Relaxed crystal structures

Co3Al (P4/mmm), relaxed in r2SCAN:
{"group": "P4/mmm", "cell": {"a": 2.832, "c": 5.68}, "sites": [["Al", "1a", 0, 0, 0], ["Co", "1b", 0, 0, 0.5], ["Co", "2h", 0.5, 0.5, 0.2624]]}

Co3B (I-4), relaxed in r2SCAN:
{"group": "I-4", "cell": {"a": 8.423, "c": 4.139}, "sites": [["Co", "8g", 0.0835, 0.1088, 0.244], ["Co", "8g", 0.3599, 0.0275, 0.9843], ["Co", "8g", 0.1743, 0.2183, 0.7447], ["B", "8g", 0.2941, 0.0405, 0.4874]]}

Co7Al (P-6m2), relaxed in r2SCAN:
{"group": "P-6m2", "cell": {"a": 4.989, "c": 4.059}, "sites": [["Al", "1a", 0, 0, 0], ["Co", "3j", 0.5002, 0.4998, 0], ["Co", "3k", 0.1679, 0.8321, 0.5], ["Co", "1f", "2/3", "1/3", 0.5]]}

Co3Al (P4/mmm), relaxed in r2SCAN:
{"group": "P4/mmm", "cell": {"a": 3.991, "c": 2.851}, "sites": [["Al", "1a", 0, 0, 0], ["Co", "1c", 0.5, 0.5, 0], ["Co", "2e", 0, 0.5, 0.5]]}

Co5Al (Cmmm), relaxed in r2SCAN:
{"group": "Cmmm", "cell": {"a": 11.989, "b": 3.981, "c": 2.839}, "sites": [["Al", "2a", 0, 0, 0], ["Co", "4g", 0.3351, 0, 0], ["Co", "2c", 0.5, 0, 0.5], ["Co", "4h", 0.1708, 0, 0.5]]}

Co2B (P6222), relaxed in r2SCAN:
{"group": "P6_222", "cell": {"a": 4.12, "c": 10.52}, "sites": [["Co", "6f", 0.5, 0, 0.1114], ["Co", "6i", 0.168, 0.336, 0], ["B", "3b", 0, 0, 0.5], ["B", "3d", 0.5, 0, 0.5]]}

Co2B (Fddd), relaxed in r2SCAN:
{"group": "Fddd", "origin": 2, "cell": {"a": 4.073, "b": 7.208, "c": 14.057}, "sites": [["Co", "16g", 0.125, 0.125, 0.0416], ["Co", "16f", 0.125, 0.4575, 0.125], ["B", "16g", 0.125, 0.125, 0.5006]]}

Co2B (Pnma), relaxed in r2SCAN:
{"group": "Pnma", "cell": {"a": 5.15, "b": 3.302, "c": 6.127}, "sites": [["Co", "4c", 0.8511, 0.25, 0.0659], ["Co", "4c", 0.98, 0.25, 0.6723], ["B", "4c", 0.2466, 0.25, 0.1153]]}
